Relaxed point defects in WP4Si2 (R3m)

Each is one defect in a periodic cell, named by the atoms that it adds and removes. Nearby atoms may have rearranged, and its site needn't be the most stable one. Unless it was free, the lattice is the bulk crystal's, which may come from another functional.

One Si vacancy (P36Si17W9, charge -4), loosely relaxed in r2SCAN+rVV10:
62
Lattice="-10.3289 0 0 -5.1645 8.9451 0 -1.7215 -0.9939 -12.6807" pbc="T T T"
W -3.433 1.968 -12.679
P -12.038 0.955 -11.254
P -8.59 0.979 -11.253
P -13.756 3.962 -11.257
P -10.299 3.976 -11.258
P -6.884 3.968 -11.267
P -15.491 6.956 -11.261
P -5.152 0.949 -11.237
P -8.591 6.938 -11.16
P -12.013 6.962 -11.243
Si -12.056 0.855 -8.973
Si -8.623 1.015 -8.99
Si -13.758 3.971 -9.003
Si -10.201 4.069 -8.98
Si -6.996 4.067 -8.996
Si -15.599 7.017 -8.989
Si -11.979 7.033 -8.957
Si -5.192 0.898 -8.949
P -8.587 5.314 -8.23
P -7.09 7.809 -8.151
P -10.363 2.023 -8.092
P -6.892 2.047 -8.073
P -5.172 4.978 -8.062
P -13.804 7.942 -8.073
P -3.442 1.962 -8.045
P -12.024 4.986 -8.048
P -10.288 7.926 -7.965
P -10.324 0.007 -4.703
P -6.896 -0.001 -4.682
P -3.456 0.003 -4.706
P -12.057 2.981 -4.665
P -8.62 2.985 -4.673
P -5.169 2.98 -4.664
P -6.892 5.945 -4.708
P -13.78 5.966 -4.662
P -10.337 5.963 -4.682
Si -6.9 1.985 -3.653
Si -6.891 7.947 -3.701
Si -10.336 7.954 -3.656
Si -10.339 1.982 -3.642
Si -3.449 1.977 -3.645
Si -12.056 4.973 -3.643
Si -8.615 4.976 -3.648
Si -5.179 4.972 -3.64
Si -13.783 7.961 -3.642
P -6.876 7.94 -1.465
P -10.322 1.96 -1.402
P -6.87 1.976 -1.418
P -3.427 1.952 -1.407
P -12.034 4.953 -1.41
P -8.588 4.967 -1.408
P -5.16 4.956 -1.403
P -13.767 7.95 -1.404
P -10.299 7.95 -1.413
W -8.583 2.961 -0.007
W -5.146 2.951 -0.011
W -13.75 5.95 -0.009
W -10.314 5.956 -0.004
W -6.868 6.002 -0.017
W -12.025 8.937 -0.013
W -8.55 8.905 -0.009
W -5.192 8.899 -0.014

One Si vacancy (P36Si17W9, charge -2), loosely relaxed in r2SCAN+rVV10:
62
Lattice="-10.3289 0 0 -5.1645 8.9451 0 -1.7215 -0.9939 -12.6807" pbc="T T T"
W -8.605 4.902 -12.654
P -12.056 0.931 -11.298
P -8.602 0.948 -11.287
P -5.148 0.922 -11.298
P -13.751 3.933 -11.277
P -10.338 3.913 -11.259
P -6.855 3.918 -11.275
P -15.473 6.921 -11.292
P -12.013 6.919 -11.312
P -8.597 6.905 -11.29
Si -5.172 0.958 -9.051
Si -15.5 6.933 -9.052
Si -12.047 6.931 -9.065
Si -12.066 0.96 -9.048
Si -8.616 0.967 -9.046
Si -13.78 3.95 -9.035
Si -10.345 3.938 -9.02
Si -6.888 3.941 -9.038
Si -8.617 6.931 -9.046
P -10.342 1.943 -8.015
P -6.889 1.951 -8.023
P -3.455 1.956 -8.023
P -8.609 4.939 -8.026
P -12.061 4.952 -8.018
P -5.173 4.95 -8.022
P -13.77 7.919 -8.04
P -10.336 7.919 -8.019
P -6.892 7.915 -8.021
P -6.878 0.023 -4.672
P -3.397 0.053 -4.669
P -12.095 2.985 -4.679
P -13.792 5.97 -4.65
P -10.227 5.962 -4.655
P -10.46 -0.11 -4.579
P -8.685 2.983 -4.635
P -5.27 3.196 -4.621
Si -10.405 1.927 -3.684
Si -6.925 2.028 -3.71
Si -3.558 2.028 -3.744
Si -12.01 4.984 -3.712
Si -8.368 5.045 -3.712
P -6.738 7.314 -3.694
Si -13.785 7.97 -3.708
Si -10.267 7.997 -3.742
Si -5.36 5.266 -3.612
P -6.883 1.957 -1.45
P -3.442 1.957 -1.475
P -12.032 4.932 -1.455
P -6.84 7.811 -1.491
P -13.746 7.905 -1.451
P -10.311 7.903 -1.466
P -10.337 1.938 -1.438
P -8.596 4.918 -1.444
P -5.157 4.932 -1.399
W -8.561 8.885 -0.064
W -8.604 2.937 -0.014
W -5.145 2.925 -0.014
W -1.723 2.94 -0.023
W -13.741 5.922 -0.009
W -10.309 5.907 -0.017
W -12.03 8.906 -0.025
W -5.159 8.868 -0.035

One Si vacancy (P36Si17W9, charge -1, atomic moments summing to 0.5 μB), loosely relaxed in r2SCAN+rVV10:
62
Lattice="-10.3289 0 0 -5.1645 8.9451 0 -1.7215 -0.9939 -12.6807" pbc="T T T"
P -8.597 0.948 -11.289
P -12.034 0.968 -11.284
P -5.158 0.966 -11.29
P -10.314 3.939 -11.275
P -6.876 3.936 -11.282
P -13.758 3.956 -11.29
P -15.483 6.912 -11.295
P -12.03 6.912 -11.291
P -8.594 6.939 -11.288
Si -15.504 6.941 -9.051
Si -12.057 0.98 -9.038
Si -8.618 0.978 -9.047
Si -5.176 0.981 -9.047
Si -13.781 3.967 -9.041
Si -10.339 3.96 -9.029
Si -6.895 3.958 -9.042
Si -12.057 6.942 -9.046
Si -8.617 6.949 -9.045
P -10.334 1.968 -8.018
P -6.896 1.969 -8.026
P -3.453 1.973 -8.031
P -12.06 4.958 -8.017
P -8.61 4.96 -8.026
P -5.177 4.957 -8.025
P -13.781 7.933 -8.035
P -10.337 7.94 -8.027
P -6.891 7.931 -8.025
P -6.893 -0.099 -4.693
P -5.201 2.942 -4.677
P -12.06 2.98 -4.689
P -8.597 2.955 -4.667
P -13.926 5.896 -4.66
P -10.194 5.888 -4.664
P -3.351 -0.052 -4.61
P -10.422 -0.033 -4.591
Si -6.902 1.899 -3.706
Si -10.336 2.002 -3.673
Si -3.449 1.982 -3.678
Si -12.06 4.984 -3.717
Si -8.254 4.992 -3.718
Si -5.523 4.97 -3.708
Si -13.819 7.882 -3.697
Si -10.298 7.875 -3.704
P -6.872 7.747 -3.636
P -12.037 4.94 -1.459
P -8.564 4.933 -1.461
P -5.187 4.931 -1.46
P -6.879 1.937 -1.45
P -10.316 1.975 -1.436
P -3.431 1.972 -1.438
P -13.765 7.906 -1.446
P -10.311 7.907 -1.45
P -6.87 7.931 -1.434
W -5.161 2.95 -0.024
W -12.035 2.958 -0.015
W -8.586 2.954 -0.019
W -10.299 5.917 -0.031
W -6.872 5.931 -0.001
W -3.442 5.915 -0.033
W -15.478 8.92 -0.025
W -12.033 8.894 -0.022
W -8.59 8.916 -0.026

One W vacancy (P36Si18W8, charge -4), relaxed in r2SCAN+rVV10:
62
Lattice="-10.3289 0 0 -5.1645 8.9451 0 -1.7215 -0.9939 -12.6807" pbc="T T T"
W -15.418 4.909 -12.676
P -8.563 6.964 -11.355
P -12.034 0.955 -11.343
P -8.629 0.971 -11.289
P -5.159 0.985 -11.28
P -6.883 3.995 -11.285
P -15.466 6.934 -11.329
P -13.741 3.953 -11.241
P -10.347 3.985 -11.24
P -12.018 6.94 -11.232
Si -12.053 1.045 -9.133
Si -15.461 6.941 -9.12
Si -8.643 6.945 -9.142
Si -8.625 1.001 -9.044
Si -5.169 1.002 -9.037
Si -13.785 3.975 -9.003
Si -10.338 3.984 -9.008
Si -6.9 3.992 -9.041
Si -12.055 6.972 -8.991
P -6.889 7.958 -8.138
P -10.34 1.986 -8.011
P -6.899 1.996 -8.027
P -3.443 1.977 -8.009
P -12.062 4.974 -7.979
P -8.612 4.992 -8.015
P -5.181 4.982 -8.009
P -13.792 7.964 -8.002
P -10.309 7.962 -8.011
P -6.911 0.005 -4.677
P -3.435 0.009 -4.691
P -12.053 2.963 -4.684
P -8.621 2.974 -4.674
P -13.791 5.974 -4.682
P -10.339 5.966 -4.712
P -6.889 5.968 -4.69
P -5.181 2.985 -4.65
P -10.332 -0.004 -4.55
Si -3.451 1.988 -3.653
Si -12.064 4.965 -3.69
Si -8.616 4.974 -3.681
Si -10.335 7.961 -3.694
Si -10.337 2.031 -3.561
Si -6.911 1.987 -3.636
Si -5.179 4.984 -3.644
Si -13.742 7.926 -3.551
Si -6.937 7.924 -3.575
P -10.31 7.935 -1.455
P -10.317 1.983 -1.357
P -6.909 1.963 -1.392
P -3.444 1.983 -1.411
P -12.029 4.953 -1.45
P -8.628 4.978 -1.45
P -5.162 4.993 -1.397
P -6.892 7.929 -1.373
P -13.776 7.951 -1.344
W -12.051 3.016 -0.007
W -5.169 2.981 0
W -8.619 3.057 -0.003
W -6.955 5.927 -0.005
W -10.321 5.961 -0.005
W -11.963 8.898 0.001
W -8.645 8.921 -0.008

One W vacancy (P36Si18W8, charge -5, atomic moments summing to 0.7 μB), loosely relaxed in r2SCAN+rVV10:
62
Lattice="-10.3289 0 0 -5.1645 8.9451 0 -1.7215 -0.9939 -12.6807" pbc="T T T"
W -15.416 4.913 -12.678
W -13.676 7.891 -12.678
P -12.039 0.906 -11.351
P -8.517 6.993 -11.368
P -8.629 0.97 -11.301
P -5.139 0.974 -11.293
P -6.881 3.991 -11.295
P -15.496 6.954 -11.339
P -13.743 3.961 -11.239
P -10.342 3.985 -11.25
P -12.021 6.935 -11.22
Si -8.643 6.948 -9.154
Si -12.055 1.043 -9.144
Si -8.625 0.999 -9.058
Si -5.167 1 -9.051
Si -6.898 3.992 -9.055
Si -15.468 6.946 -9.132
Si -13.784 3.984 -9.004
Si -10.338 3.986 -9.018
Si -12.059 6.968 -8.985
P -6.894 7.961 -8.131
P -10.339 1.986 -8.021
P -6.897 1.994 -8.041
P -3.445 1.979 -8.016
P -12.057 4.97 -7.969
P -8.608 4.992 -8.025
P -5.186 4.986 -8.011
P -13.799 7.966 -8.004
P -10.311 7.963 -8.012
P -6.922 0.012 -4.672
P -3.438 0.012 -4.691
P -12.059 2.966 -4.679
P -8.624 2.975 -4.664
P -13.796 5.982 -4.677
P -10.336 5.965 -4.722
P -6.889 5.971 -4.682
P -10.339 0.003 -4.557
P -5.184 2.984 -4.64
Si -12.065 4.974 -3.69
Si -8.619 4.978 -3.671
Si -10.341 7.96 -3.7
Si -6.914 1.988 -3.62
Si -3.452 1.988 -3.641
Si -5.179 4.984 -3.635
Si -6.937 7.929 -3.565
Si -10.343 2.033 -3.546
Si -13.754 7.934 -3.536
P -12.028 4.96 -1.454
P -10.313 7.932 -1.465
P -6.914 1.962 -1.377
P -3.424 1.97 -1.401
P -8.624 4.975 -1.439
P -5.161 4.989 -1.392
P -6.85 7.957 -1.361
P -10.318 1.916 -1.342
P -13.816 7.977 -1.328
W -12.034 3.026 -0.007
W -8.632 3.046 0
W -5.157 2.973 -0.003
W -6.945 5.94 -0.007
W -10.324 5.968 -0.004
W -8.652 8.899 -0.009

One interstitial P atom (P37Si18W9, charge +1), loosely relaxed in r2SCAN+rVV10:
64
Lattice="-10.3289 0 0 -5.1645 8.9451 0 -1.7215 -0.9939 -12.6807" pbc="T T T"
P -8.63 1.005 -11.277
P -5.132 1.002 -11.284
P -6.882 3.91 -11.29
P -12.044 6.925 -11.28
P -15.439 6.983 -11.288
P -8.647 6.98 -11.29
P -12.047 1.105 -11.172
P -13.659 3.908 -11.162
P -10.425 3.912 -11.17
Si -8.621 1.006 -9.03
Si -5.16 1.01 -9.039
Si -6.891 3.982 -9.035
Si -15.496 6.967 -9.031
Si -12.057 6.954 -9.032
Si -8.619 6.971 -9.033
Si -12.055 1.031 -8.937
Si -13.754 3.966 -8.931
Si -10.358 3.964 -8.936
P -6.888 1.992 -8.037
P -8.601 4.985 -8.027
P -5.181 4.982 -8.022
P -6.892 7.945 -8.022
P -13.773 7.959 -8.03
P -10.339 7.965 -8.033
P -10.308 1.977 -7.931
P -3.473 1.976 -7.933
P -12.053 5.003 -7.936
P -12.075 2.966 -4.767
P -8.584 2.971 -4.771
P -10.325 5.995 -4.769
P -10.334 -0.015 -4.678
P -6.888 0.002 -4.671
P -3.452 0.003 -4.672
P -5.167 2.982 -4.67
P -13.787 5.973 -4.676
P -6.877 5.974 -4.678
Si -10.329 2.018 -3.765
Si -12.027 4.958 -3.773
Si -8.634 4.955 -3.763
Si -6.9 1.996 -3.673
Si -3.44 1.996 -3.67
Si -5.17 4.97 -3.666
Si -10.337 7.943 -3.667
Si -13.775 7.956 -3.666
Si -6.898 7.957 -3.667
P -10.324 2.1 -1.532
P -11.937 4.905 -1.543
P -8.704 4.907 -1.532
P -6.911 1.999 -1.425
P -3.413 1.995 -1.423
P -5.161 4.904 -1.413
P -10.324 7.92 -1.42
P -13.719 7.978 -1.411
P -6.926 7.973 -1.413
W -6.861 0.006 -0.009
W -3.449 0.001 -0.01
W -10.322 0.258 -0.011
W -11.985 3.013 -0.013
W -8.656 3.008 -0.009
W -5.159 2.951 -0.013
W -13.519 5.815 -0.01
W -7.108 5.824 -0.011
W -10.325 5.89 -0.01
P -5.147 6.944 -0.009

One interstitial P atom (P37Si18W9, charge -1), loosely relaxed in r2SCAN+rVV10:
64
Lattice="-10.3289 0 0 -5.1645 8.9451 0 -1.7215 -0.9939 -12.6807" pbc="T T T"
W -8.603 -0.979 -12.655
W -5.121 -0.979 -12.653
W -6.872 1.974 -12.666
W -3.436 1.98 -12.67
W -15.479 4.966 -12.669
W -12.031 4.96 -12.659
W -6.884 7.945 -12.653
W -10.293 1.966 -12.648
W -8.558 4.98 -12.65
P -13.785 3.955 -11.27
P -10.286 3.967 -11.256
P -6.859 3.961 -11.25
P -12.031 6.977 -11.269
P -12.044 0.987 -11.24
P -8.588 0.988 -11.222
P -5.152 1.002 -11.248
P -15.49 6.953 -11.244
P -8.595 6.953 -11.202
Si -13.941 3.908 -9.055
Si -5.232 0.941 -9.004
Si -12.11 0.986 -8.996
Si -8.65 1.006 -8.979
Si -10.367 3.955 -9.025
Si -6.982 4.01 -9.001
Si -15.549 6.956 -9.003
Si -12.114 7.002 -9.043
Si -8.683 6.934 -8.94
P -12.179 4.937 -8.23
P -10.39 1.987 -7.986
P -6.922 2.006 -8.006
P -3.513 1.962 -7.986
P -5.238 4.969 -7.993
P -13.824 7.949 -7.994
P -6.939 7.942 -7.981
P -8.737 4.959 -7.878
P -10.424 7.9 -7.907
P -10.981 5.596 -6.307
P -10.267 0.025 -4.662
P -6.823 0.022 -4.653
P -3.379 0.049 -4.669
P -11.972 3.034 -4.698
P -8.558 3.02 -4.652
P -13.656 5.979 -4.714
P -6.797 5.994 -4.656
P -5.1 3.028 -4.639
P -10.172 6.036 -4.345
Si -6.832 2.018 -3.65
Si -13.721 7.951 -3.655
Si -10.288 2.016 -3.644
Si -3.358 2.042 -3.648
Si -11.99 4.984 -3.628
Si -8.417 4.959 -3.558
Si -5.069 5.034 -3.642
Si -6.832 7.985 -3.647
Si -10.25 8.095 -3.568
P -10.308 1.986 -1.395
P -6.869 1.987 -1.407
P -3.424 1.989 -1.403
P -12.049 4.961 -1.392
P -5.135 4.966 -1.396
P -13.761 7.954 -1.401
P -10.304 7.985 -1.352
P -6.862 7.952 -1.406
P -8.55 4.958 -1.348

One interstitial P atom (P37Si18W9, charge +2, atomic moments summing to 0.5 μB), relaxed in r2SCAN+rVV10:
64
Lattice="-10.3289 0 0 -5.1645 8.9451 0 -1.7215 -0.9939 -12.6807" pbc="T T T"
W -13.741 1.983 -12.669
W -10.282 1.967 -12.654
W -12.022 4.943 -12.653
W -15.425 4.966 -12.678
W -17.179 7.926 -12.679
W -13.746 7.947 -12.676
P -12.023 0.972 -11.254
P -5.126 0.972 -11.255
P -6.843 3.948 -11.339
P -15.453 6.948 -11.256
P -8.568 6.95 -11.259
P -12.012 6.954 -11.265
P -8.566 0.971 -11.243
P -13.74 3.964 -11.235
P -10.283 3.963 -11.235
Si -6.849 3.909 -9.145
Si -12.036 1.025 -8.999
Si -8.597 0.994 -9.003
Si -5.136 0.995 -9.01
Si -10.362 3.95 -8.974
Si -13.69 3.954 -8.983
Si -15.478 7.038 -9.016
Si -12.025 6.966 -9.024
Si -8.569 7.06 -9.021
P -8.522 5.009 -8.11
P -5.182 4.996 -8.092
P -10.305 1.983 -7.957
P -6.863 1.994 -8.009
P -3.43 1.987 -7.961
P -12.023 5.002 -7.953
P -13.735 7.953 -7.978
P -10.313 7.957 -7.982
P -6.858 7.994 -7.962
P -6.906 4.839 -6.433
P -10.3 0.02 -4.708
P -6.872 -0.007 -4.683
P -3.462 0.013 -4.707
P -12.041 2.984 -4.688
P -8.613 2.981 -4.675
P -5.156 2.984 -4.685
P -13.774 5.969 -4.688
P -10.326 5.972 -4.684
P -6.906 5.947 -4.444
Si -6.883 1.982 -3.673
Si -3.424 1.99 -3.672
Si -12.051 4.972 -3.675
Si -13.764 7.957 -3.665
Si -6.882 8.074 -3.679
Si -10.341 1.992 -3.648
Si -8.708 4.916 -3.59
Si -5.084 4.925 -3.607
Si -10.324 7.955 -3.645
P -10.296 1.977 -1.395
P -6.866 1.972 -1.426
P -3.396 1.969 -1.427
P -8.594 4.946 -1.374
P -5.12 4.947 -1.383
P -12.005 4.957 -1.423
P -13.735 7.943 -1.424
P -10.298 7.93 -1.399
P -6.853 7.942 -1.431
W -5.128 2.928 -0.008
W -6.863 5.963 0
W -8.555 8.932 -0.001

One interstitial Si atom (P36Si19W9, charge +4), relaxed in r2SCAN+rVV10:
64
Lattice="-10.3289 0 0 -5.1645 8.9451 0 -1.7215 -0.9939 -12.6807" pbc="T T T"
W -3.43 1.968 -12.659
W -10.32 1.96 -12.642
W -12.043 4.964 -12.643
P -8.582 0.968 -11.26
P -5.159 0.97 -11.264
P -6.865 3.951 -11.321
P -15.466 6.947 -11.32
P -8.603 6.95 -11.332
P -12.036 6.966 -11.258
P -12.045 0.964 -11.224
P -13.776 3.963 -11.241
P -10.299 3.973 -11.233
Si -6.885 3.902 -9.104
Si -15.422 6.992 -9.107
Si -8.687 6.998 -9.121
Si -8.616 0.998 -9.009
Si -5.172 0.994 -9.014
Si -13.692 3.932 -8.966
Si -10.437 3.934 -8.954
Si -12.055 6.97 -9.009
Si -12.066 1.104 -8.948
P -8.566 5.004 -8.114
P -5.222 5.004 -8.083
P -6.894 7.89 -8.124
P -6.891 1.98 -7.979
P -13.772 7.96 -7.972
P -10.333 7.955 -7.975
P -10.311 1.978 -7.913
P -3.482 1.984 -7.918
P -12.066 5.007 -7.923
Si -6.913 5.98 -6.713
P -10.322 0.021 -4.715
P -6.892 0.005 -4.7
P -3.461 0.013 -4.716
P -12.059 2.995 -4.72
P -8.61 2.983 -4.712
P -5.186 2.983 -4.72
P -13.773 5.98 -4.713
P -10.343 5.974 -4.714
P -6.912 5.984 -4.41
Si -10.349 2.01 -3.692
Si -6.898 1.988 -3.678
Si -3.451 2.008 -3.708
Si -5.074 4.92 -3.652
Si -12.061 4.971 -3.693
Si -13.778 7.963 -3.683
Si -10.342 7.958 -3.682
Si -8.739 4.906 -3.625
Si -6.89 8.105 -3.645
P -10.313 1.993 -1.426
P -6.891 1.984 -1.424
P -3.428 1.982 -1.446
P -12.019 4.95 -1.422
P -8.627 4.937 -1.387
P -5.144 4.944 -1.421
P -13.757 7.944 -1.437
P -10.318 7.921 -1.432
P -6.874 7.953 -1.416
W -10.304 0.012 -0.01
W -5.148 2.951 -0.014
W -13.734 5.939 -0.014
W -6.88 5.935 -0.015
W -12.029 8.934 -0.015
W -8.603 8.938 -0.02

One interstitial Si atom (P36Si19W9, charge +3, atomic moments summing to 0.6 μB), relaxed in r2SCAN+rVV10:
64
Lattice="-10.3289 0 0 -5.1645 8.9451 0 -1.7215 -0.9939 -12.6807" pbc="T T T"
W -13.757 1.967 -12.678
W -10.323 1.965 -12.657
W -12.038 4.96 -12.663
P -8.588 0.973 -11.262
P -5.154 0.977 -11.266
P -13.758 3.955 -11.258
P -6.865 3.952 -11.305
P -15.466 6.945 -11.303
P -12.038 6.958 -11.264
P -8.602 6.951 -11.314
P -12.047 0.979 -11.239
P -10.313 3.966 -11.244
Si -6.88 3.914 -9.087
Si -15.431 6.986 -9.087
Si -8.676 6.997 -9.1
Si -8.618 1.001 -9.016
Si -5.171 0.997 -9.021
Si -12.067 1.095 -8.981
Si -13.69 3.933 -9.002
Si -10.427 3.941 -8.983
Si -12.055 6.969 -9.019
P -8.58 4.993 -8.098
P -5.193 4.988 -8.069
P -6.89 7.915 -8.103
P -6.891 1.981 -7.988
P -13.768 7.961 -7.982
P -10.335 7.958 -7.986
P -10.318 1.983 -7.935
P -3.473 1.987 -7.944
P -12.063 5.001 -7.947
Si -6.908 5.977 -6.708
P -10.326 0.013 -4.707
P -6.894 0.006 -4.697
P -3.461 0.011 -4.711
P -12.061 2.993 -4.715
P -8.614 2.979 -4.709
P -5.189 2.982 -4.714
P -13.78 5.98 -4.708
P -10.347 5.975 -4.71
P -6.915 5.979 -4.39
Si -10.35 2.005 -3.688
Si -6.901 1.988 -3.67
Si -3.454 2.005 -3.701
Si -12.066 4.972 -3.69
Si -13.778 7.962 -3.674
Si -10.343 7.959 -3.675
Si -8.739 4.906 -3.623
Si -5.079 4.918 -3.64
Si -6.895 8.098 -3.631
P -10.313 1.984 -1.431
P -6.887 1.983 -1.424
P -3.431 1.981 -1.446
P -8.616 4.944 -1.393
P -5.144 4.948 -1.412
P -12.026 4.954 -1.428
P -13.757 7.942 -1.431
P -10.319 7.932 -1.431
P -6.872 7.953 -1.405
W -10.303 0.005 -0.003
W -5.148 2.954 -0.011
W -13.741 5.944 -0.008
W -6.876 5.938 -0.008
W -12.03 8.936 -0.012
W -8.605 8.943 -0.016

One interstitial W atom (P36Si18W10, charge +4), loosely relaxed in r2SCAN+rVV10:
64
Lattice="-10.3289 0 0 -5.1645 8.9451 0 -1.7215 -0.9939 -12.6807" pbc="T T T"
W -8.566 4.943 -12.675
W -12.045 4.951 -12.652
W -10.321 7.927 -12.678
W -6.877 1.85 -12.647
P -12.044 0.951 -11.262
P -10.319 3.942 -11.256
P -8.637 0.94 -11.209
P -5.117 0.948 -11.207
P -13.777 3.943 -11.249
P -6.875 3.908 -11.233
P -15.506 6.926 -11.229
P -12.054 6.938 -11.227
P -8.584 6.92 -11.232
Si -12.065 0.987 -8.996
Si -8.63 0.984 -8.953
Si -13.792 3.972 -8.987
Si -10.334 3.997 -9
Si -6.9 3.963 -8.968
Si -15.516 6.945 -8.966
Si -12.062 6.963 -8.968
Si -8.615 6.951 -8.967
Si -5.171 0.98 -8.95
P -10.356 2.013 -8.017
P -6.9 1.974 -7.97
P -3.443 1.986 -7.983
P -12.065 4.968 -7.998
P -8.614 4.965 -7.971
P -5.178 4.956 -7.974
P -13.791 7.934 -7.967
P -10.335 7.936 -7.961
P -6.898 7.954 -7.975
P -10.272 0.369 -5.193
P -5.165 2.81 -4.787
P -6.872 0.015 -4.669
P -12.098 3.109 -4.706
P -8.571 3.108 -4.706
P -10.335 6.013 -4.693
P -3.404 0.021 -4.643
P -13.835 6.068 -4.568
P -6.842 6.059 -4.571
Si -6.589 8.2 -3.971
Si -5.176 4.799 -3.947
Si -13.987 8.199 -3.914
Si -10.338 2.119 -3.756
Si -6.934 2.005 -3.669
Si -3.405 2.005 -3.661
Si -8.636 5.045 -3.62
Si -12.046 5.052 -3.62
Si -10.313 7.966 -3.628
W -5.211 6.796 -2.35
P -10.325 1.961 -1.467
P -6.897 1.951 -1.42
P -3.42 1.952 -1.411
P -12.024 4.947 -1.388
P -8.624 4.946 -1.381
P -10.329 7.922 -1.386
P -13.703 7.989 -1.45
P -6.97 7.986 -1.411
P -5.149 4.748 -1.284
W -8.603 2.932 -0.002
W -1.706 2.938 -0.001
W -3.458 5.957 -0.008
W -12.055 8.924 -0.003
W -5.151 8.894 -0.025

One interstitial W atom (P36Si18W10, charge +2, atomic moments summing to 1.6 μB), relaxed in r2SCAN+rVV10:
64
Lattice="-10.3289 0 0 -5.1645 8.9451 0 -1.7215 -0.9939 -12.6807" pbc="T T T"
W -10.309 1.975 -12.659
W -12.043 4.935 -12.656
W -13.778 7.928 -12.648
P -6.87 3.949 -11.377
P -12.058 0.974 -11.283
P -5.142 0.979 -11.262
P -12.016 6.948 -11.273
P -8.597 6.946 -11.261
P -8.587 0.976 -11.23
P -13.772 3.953 -11.241
P -10.302 3.971 -11.233
P -15.503 6.939 -11.239
Si -6.9 4.023 -9.184
Si -12.069 1.012 -9.021
Si -8.663 0.994 -8.981
Si -5.123 0.998 -9.002
Si -13.754 3.965 -8.981
Si -10.367 3.968 -8.975
Si -15.53 7 -8.989
Si -12.055 6.97 -9.03
Si -8.598 7.005 -9.001
P -6.887 2.065 -8.086
P -10.362 1.989 -7.964
P -3.437 1.993 -7.956
P -5.228 4.946 -8.047
P -12.062 5 -7.976
P -8.565 4.955 -8.047
P -13.771 7.944 -7.977
P -10.344 7.955 -7.984
P -6.899 7.99 -7.963
W -6.895 3.997 -6.439
P -10.311 0.007 -4.746
P -6.887 -0.006 -4.684
P -3.489 -0.011 -4.743
P -12.049 3.014 -4.749
P -13.787 5.962 -4.69
P -10.332 5.971 -4.693
P -8.52 3.022 -4.641
P -5.271 3.02 -4.646
P -6.898 5.889 -4.62
Si -3.434 1.99 -3.765
Si -6.897 8.001 -3.754
Si -10.354 1.994 -3.736
Si -12.058 4.977 -3.681
Si -13.783 7.955 -3.677
Si -6.898 1.932 -3.581
Si -8.663 4.988 -3.599
Si -5.135 4.984 -3.596
Si -10.34 7.949 -3.647
P -3.436 1.979 -1.486
P -6.873 7.933 -1.478
P -6.893 1.939 -1.374
P -10.303 1.987 -1.446
P -12.029 4.966 -1.435
P -8.615 4.953 -1.384
P -5.143 4.952 -1.38
P -13.752 7.945 -1.432
P -10.326 7.931 -1.395
W -3.402 0.001 -0.025
W -5.141 2.917 -0.015
W -1.725 2.975 -0.025
W -13.725 5.969 -0.009
W -6.895 5.973 -0.017
W -5.158 8.914 -0.021

One interstitial W atom (P36Si18W10, charge +1, atomic moments summing to 0.8 μB), relaxed in r2SCAN+rVV10:
64
Lattice="-10.3289 0 0 -5.1645 8.9451 0 -1.7215 -0.9939 -12.6807" pbc="T T T"
W -10.306 1.981 -12.662
W -12.035 4.933 -12.662
W -13.783 7.939 -12.652
P -6.853 3.961 -11.363
P -12.056 0.974 -11.288
P -5.146 0.981 -11.257
P -8.599 6.947 -11.254
P -12.017 6.951 -11.281
P -8.587 0.982 -11.23
P -13.761 3.948 -11.24
P -10.303 3.971 -11.229
P -15.502 6.948 -11.235
Si -6.934 4.001 -9.162
Si -12.077 1.002 -9.026
Si -8.652 1.013 -8.981
Si -5.15 0.992 -8.992
Si -13.766 3.96 -8.98
Si -10.347 3.974 -8.973
Si -15.54 6.983 -8.984
Si -12.063 6.969 -9.036
Si -8.615 6.98 -8.989
P -6.892 2.071 -8.053
P -10.37 1.987 -7.976
P -3.447 1.984 -7.965
P -8.556 4.944 -8.009
P -5.243 4.931 -8.042
P -12.063 4.995 -7.992
P -13.779 7.948 -7.993
P -10.353 7.95 -7.992
P -6.911 7.98 -7.969
W -6.905 3.989 -6.452
P -10.315 0.001 -4.738
P -6.882 0.003 -4.68
P -3.486 -0.011 -4.735
P -12.053 3.01 -4.737
P -5.284 3.055 -4.68
P -13.777 5.965 -4.683
P -10.322 5.973 -4.688
P -8.523 3.019 -4.646
P -6.871 5.86 -4.65
Si -3.462 2 -3.775
Si -6.903 7.968 -3.764
Si -10.352 1.992 -3.733
Si -12.049 4.979 -3.679
Si -13.777 7.96 -3.678
Si -6.884 1.951 -3.594
Si -8.641 4.989 -3.613
Si -5.125 4.985 -3.583
Si -10.34 7.952 -3.644
P -3.441 1.984 -1.491
P -6.873 7.926 -1.481
P -10.302 1.986 -1.444
P -6.888 1.951 -1.38
P -12.024 4.965 -1.433
P -8.606 4.959 -1.392
P -5.124 4.966 -1.368
P -13.752 7.949 -1.432
P -10.325 7.937 -1.391
W -3.396 0.007 -0.026
W -5.137 2.926 -0.012
W -1.728 2.971 -0.026
W -13.711 5.978 -0.002
W -6.891 5.974 -0.011
W -5.161 8.911 -0.022
